Relaxed surfaces of PbSnO2 (Pmmn)

Miller indices refer to the conventional cell with roughly a = 3.7 Å, b = 6.0 Å, c = 7.8 Å. A slab's termination, or an adsorbate's site, needn't be the most stable one. Unless it was free, the lattice is the bulk crystal's, which may come from another functional.

A (001) slab (8 O, 4 Pb and 4 Sn atoms), relaxed in r2SCAN+rVV10:
16
Lattice="3.7424 0 0 0 6.1912 0 0 0 26.8535" pbc="T T F"
Sn 0.936 1.548 7.195
O 0.936 0.139 8.59
O 0.936 2.957 8.59
Pb 2.807 4.643 9.005
Pb 0.936 1.548 10.64
O 2.807 3.24 11.05
O 2.807 6.047 11.05
Sn 2.807 4.643 12.446
Sn 0.936 1.548 14.407
O 0.936 0.145 15.803
O 0.936 2.951 15.803
Pb 2.807 4.643 16.213
Pb 0.936 1.548 17.848
O 2.807 3.234 18.263
O 2.807 6.052 18.263
Sn 2.807 4.643 19.658
